Relaxed structures from a DFT study of these cases:
- bulk polar (Pca21) Hf0.5Zr0.5O2; ordered alloy, at -1% biaxial strain in its (001) plane
- bulk rock-salt TiN; stress-free
- a shorted capacitor of polar (Pca21) Hf0.5Zr0.5O2 (001) between Ti-ended TiN(111) electrodes; 8 cation planes thick, ordered alloy, at -1% biaxial strain, rock-salt TiN strained to fit the film, abrupt single-domain model

They can include metastable forms, forms that only their symmetry keeps from distorting, and reference structures, such as a clean host or a free molecule. Many lattices were held, and may come from another functional. Learned potentials proposed many of the starting structures, and made any amorphous part.

A periodic stack of film and electrode (24 Hf, 30 N, 96 O, 40 Ti and 24 Zr atoms), relaxed in r2SCAN+rVV10 with its third lattice vector free:
214
Lattice="5.1929 0 0 0.0045 14.9542 0 -2.1448 -3.6282 30.3216" pbc="T T T"
Hf 5.141 9.79 0.017
Zr 2.55 12.428 0.05
O 0.802 1.466 0.713
O 3.428 5.835 0.667
O 0.823 6.487 0.724
O 3.4 0.798 0.822
O 3.442 10.829 0.792
O 0.831 11.407 0.783
O 4.042 3.419 1.06
O 1.437 3.864 1.071
O 4.061 8.43 1.123
O 1.434 13.807 1.137
O 1.453 8.839 1.227
O 4.082 13.43 1.213
Hf 0.202 2.48 2.44
Zr 2.804 4.82 2.431
Zr 2.815 -0.177 2.535
Hf 0.236 7.482 2.495
Zr 2.819 9.803 2.534
Hf 0.225 12.459 2.515
O 1.925 1.514 3.2
O 4.554 5.797 3.182
O 1.956 6.497 3.197
O 1.974 11.499 3.232
O 4.547 0.836 3.27
O 4.582 10.779 3.254
O 3.853 3.454 3.683
O 1.241 3.85 3.687
O 3.886 8.42 3.737
O 1.267 8.836 3.772
O 3.884 13.408 3.78
O 1.255 13.822 3.764
Zr 2.479 2.478 5.011
Hf -0.118 4.794 4.993
Zr 2.483 7.461 5.045
Hf -0.123 -0.185 5.06
Hf -0.108 9.784 5.057
Zr 2.483 12.457 5.075
O 3.324 0.776 5.742
O 3.335 5.751 5.699
O 0.723 6.483 5.728
O 3.329 10.741 5.73
O 0.736 1.499 5.757
O 0.734 11.472 5.782
O 4.037 3.428 6.267
O 1.415 3.85 6.264
O 4.028 8.415 6.298
O 1.416 8.831 6.308
O 4.029 13.403 6.338
O 1.411 13.826 6.331
Zr 2.82 -0.176 7.613
Hf 0.219 2.49 7.565
Zr 2.816 4.8 7.556
Hf 0.22 7.477 7.57
Zr 2.81 9.803 7.592
Hf 0.23 12.477 7.612
O 1.977 6.521 8.228
O 4.569 0.801 8.31
O 1.969 1.539 8.257
O 4.568 5.78 8.266
O 4.578 10.77 8.279
O 1.974 11.516 8.289
O 3.883 3.437 8.827
O 1.268 3.861 8.828
O 3.888 8.427 8.837
O 1.267 8.844 8.84
O 3.895 13.408 8.895
O 1.278 13.84 8.896
Zr 2.482 2.482 10.118
Hf -0.121 4.789 10.1
Zr 2.484 7.468 10.103
Hf -0.115 9.792 10.112
Hf -0.13 -0.199 10.169
Zr 2.472 12.476 10.178
O 3.318 0.774 10.844
O 0.717 1.521 10.801
O 3.321 5.754 10.78
O 0.714 6.5 10.775
O 3.313 10.732 10.769
O 0.714 11.487 10.856
O 4.017 3.436 11.375
O 1.408 3.857 11.381
O 4.02 8.423 11.375
O 1.401 8.834 11.368
O 1.394 -1.112 11.46
O 4.017 13.395 11.46
Hf 0.208 2.486 12.629
Hf 0.215 7.462 12.616
Zr 2.796 9.797 12.631
Zr 2.832 -0.167 12.748
Zr 2.82 4.817 12.658
Hf 0.239 12.464 12.728
O 1.948 1.563 13.347
O -0.593 5.753 13.305
O 1.971 6.535 13.279
O -0.638 10.736 13.349
O 2.021 11.534 13.316
O -0.569 0.771 13.363
O 3.885 3.407 13.93
O 1.245 3.868 13.934
O 3.865 8.393 13.923
O 1.262 8.823 13.918
O 3.937 -1.58 14.022
O 1.308 -1.092 14.025
Zr 2.409 2.591 15.203
Hf -0.179 4.763 15.209
Zr 2.449 7.447 15.199
Hf -0.178 9.68 15.169
Hf -0.151 -0.202 15.287
Zr 2.468 12.468 15.275
O 3.321 0.84 15.647
O 3.266 5.694 15.67
O 0.801 11.369 15.673
O 0.746 6.412 15.959
O 3.58 10.956 16.162
O 0.913 1.308 16.278
O 3.889 3.424 16.518
O 1.243 3.812 16.527
O 3.915 8.448 16.506
O 1.283 8.813 16.474
O 3.828 -1.397 16.589
O 1.209 -1.305 16.583
Hf -0.129 12.095 17.423
Zr 2.431 0.171 17.481
Hf 0.194 7.415 17.709
Zr 2.724 4.812 17.789
Hf 0.029 2.629 17.9
Zr 2.642 9.609 17.898
O -1.054 0.968 18.209
O 3.7 6.503 18.212
O 1.524 11.231 18.256
O -1.136 11.002 18.849
O 0.162 -1.833 19.201
O 2.755 -0.905 19.198
Ti -1.375 0.849 20.182
Ti 3.693 6.781 20.179
Ti 1.127 11.248 20.212
Ti 1.145 5.231 20.327
Ti 3.733 -2.224 20.352
Ti 1.16 -0.679 20.397
Ti -1.424 3.747 20.385
Ti 1.159 8.287 20.368
Ti 1.214 2.277 20.457
Ti -1.418 9.775 20.45
N -0.593 5.286 21.428
N 2.019 6.754 21.432
N 1.982 -2.203 21.482
N -0.615 -0.689 21.496
N 2.079 0.78 21.511
N -0.548 2.275 21.547
N 2.038 3.793 21.513
N -0.577 8.24 21.487
N 2.029 9.773 21.516
N -0.544 11.298 21.517
Ti 0.303 -2.204 22.704
Ti 2.912 -0.674 22.699
Ti 0.282 0.805 22.716
Ti 2.903 2.283 22.708
Ti 0.306 3.785 22.716
Ti 2.894 5.274 22.664
Ti 0.279 6.761 22.652
Ti 2.896 8.247 22.668
Ti 0.314 9.781 22.665
Ti 2.858 11.275 22.706
N -1.452 -2.188 23.94
N 1.159 5.266 23.928
N -1.435 6.762 23.908
N 1.163 8.256 23.903
N -1.44 9.768 23.918
N 1.15 11.268 23.933
N 1.155 -0.693 23.952
N -1.427 0.796 23.955
N 1.169 2.289 23.952
N -1.436 3.78 23.956
Ti 2.004 9.779 25.147
Ti 2.024 -2.194 25.194
Ti -0.581 -0.706 25.21
Ti 2.022 0.791 25.215
Ti -0.563 2.287 25.207
Ti 2.033 3.78 25.222
Ti -0.562 5.277 25.17
Ti 2.019 6.753 25.151
Ti -0.564 8.271 25.153
Ti -0.574 11.267 25.169
N 0.325 6.774 26.326
N 2.914 8.259 26.312
N 0.275 9.761 26.343
N 0.27 -2.195 26.395
N 2.914 -0.686 26.405
N 0.316 0.778 26.439
N 2.879 2.296 26.414
N 0.287 3.778 26.402
N 2.887 5.265 26.399
N 2.861 11.272 26.383
Ti -1.384 6.758 27.439
Ti 1.197 8.253 27.416
Ti -1.503 -2.185 27.538
Ti 1.211 -0.744 27.51
Ti -1.409 0.827 27.508
Ti 1.112 5.297 27.541
Ti -1.458 9.776 27.456
Ti 1.066 11.245 27.519
Ti 1.168 2.278 27.559
Ti -1.414 3.771 27.573
O 2.093 6.846 28.629
O -0.505 8.294 28.614
O 1.993 -2.324 28.791
O -0.72 11.201 28.799
O -0.723 5.356 28.893
O 1.91 9.782 28.855
Hf 2.887 11.22 30.25
Zr 0.37 -1.218 30.264
Hf 2.965 1.254 30.285
Zr 0.34 3.82 30.265
